Relaxed crystal structures

K2OsO2(OH)4 (I4/mmm), relaxed in r2SCAN+rVV10:
{"group": "I4/mmm", "cell": {"a": 6.318, "c": 6.714}, "sites": [["K", "4d", 0, 0.5, 0.25], ["Os", "2a", 0, 0, 0], ["O", "4e", 0, 0, 0.2648], ["O", "8h", 0.221, 0.221, 0], ["H", "8h", 0.3284, 0.3284, 0]]}

K2OsO2(OH)4 (I4mm), relaxed in r2SCAN+rVV10:
{"group": "I4mm", "cell": {"a": 6.338, "c": 7.322}, "sites": [["K", "4b", 0, 0.5, 0.265], ["Os", "2a", 0, 0, -0.0113], ["O", "2a", 0, 0, 0.2224], ["O", "2a", 0, 0, 0.7463], ["O", "8c", 0.2286, 0.2286, -0.0321], ["H", "8c", 0.2889, 0.2889, 0.077]]}

K2OsO2(OH)4 (I4/m), relaxed in r2SCAN+rVV10:
{"group": "I4/m", "cell": {"a": 5.509, "c": 9.332}, "sites": [["K", "4d", 0, 0.5, 0.25], ["Os", "2a", 0, 0, 0], ["O", "4e", 0, 0, 0.189], ["O", "8h", 0.2997, 0.2095, 0], ["H", "8h", 0.2551, 0.382, 0]]}

KOH·2H2O (I4mm), relaxed in r2SCAN+rVV10:
{"group": "I4mm", "cell": {"a": 4.707, "c": 7.001}, "sites": [["K", "2a", 0, 0, 0.585], ["O", "2a", 0, 0, -0.009], ["H", "2a", 0, 0, 0.1287], ["O", "4b", 0, 0.5, 0.8222], ["H", "8d", 0.3278, 0, 0.905]]}

KOH·3H2O (Amm2), relaxed in r2SCAN+rVV10:
{"group": "Amm2", "cell": {"a": 4.834, "b": 4.718, "c": 9.459}, "sites": [["K", "2b", 0.5, 0, 0.555], ["O", "2a", 0, 0, -0.0222], ["H", "2a", 0, 0, 0.0796], ["O", "2b", 0.5, 0, 0.8554], ["H", "4c", 0.332, 0, 0.9149], ["O", "2a", 0, 0, 0.3383], ["H", "4d", 0, 0.1752, 0.3979], ["O", "2b", 0.5, 0, 0.1772], ["H", "4c", 0.3406, 0, 0.2406]]}

KOH (R3m), relaxed in r2SCAN+rVV10:
{"group": "R3m", "cell": {"a": 4.255, "c": 8.187}, "sites": [["K", "3a", 0, 0, 0], ["O", "3a", 0, 0, 0.4761], ["H", "3a", 0, 0, 0.5936]]}

KOH·2H2O (Pmm2), relaxed in r2SCAN+rVV10:
{"group": "Pmm2", "cell": {"a": 4.653, "b": 4.785, "c": 3.423}, "sites": [["K", "1b", 0, 0.5, 0.613], ["O", "1a", 0, 0, -0.0899], ["H", "1a", 0, 0, 0.1907], ["O", "1c", 0.5, 0, 0.5524], ["H", "2e", 0.3257, 0, 0.7279], ["O", "1d", 0.5, 0.5, 0.1146], ["H", "2h", 0.5, 0.3311, 0.2793]]}

KOH·2H2O (P42mc), relaxed in r2SCAN+rVV10:
{"group": "P4_2mc", "cell": {"a": 4.942, "c": 6.275}, "sites": [["K", "2c", 0, 0.5, 0.843], ["O", "2a", 0, 0, -0.0273], ["H", "2a", 0, 0, 0.1264], ["O", "2c", 0, 0.5, 0.3011], ["H", "4d", 0.3312, 0, 0.8903], ["O", "2b", 0.5, 0.5, 0.6075], ["H", "4e", 0.3385, 0.5, 0.199]]}

KOH·2H2O (P4mm), relaxed in r2SCAN:
{"group": "P4mm", "cell": {"a": 4.641, "c": 3.763}, "sites": [["K", "1b", 0.5, 0.5, 0.15], ["O", "1a", 0, 0, -0.0889], ["H", "1a", 0, 0, 0.1668], ["O", "2c", 0.5, 0, 0.5667], ["H", "4e", 0.3259, 0, 0.7205]]}

KOH·2H2O (Pmm2), relaxed in r2SCAN:
{"group": "Pmm2", "cell": {"a": 4.628, "b": 4.845, "c": 3.596}, "sites": [["K", "1b", 0, 0.5, 0.613], ["O", "1a", 0, 0, -0.1319], ["H", "1a", 0, 0, 0.1351], ["O", "1c", 0.5, 0, 0.5232], ["H", "2e", 0.3247, 0, 0.6904], ["O", "1d", 0.5, 0.5, 0.1047], ["H", "2h", 0.5, 0.3331, 0.2603]]}
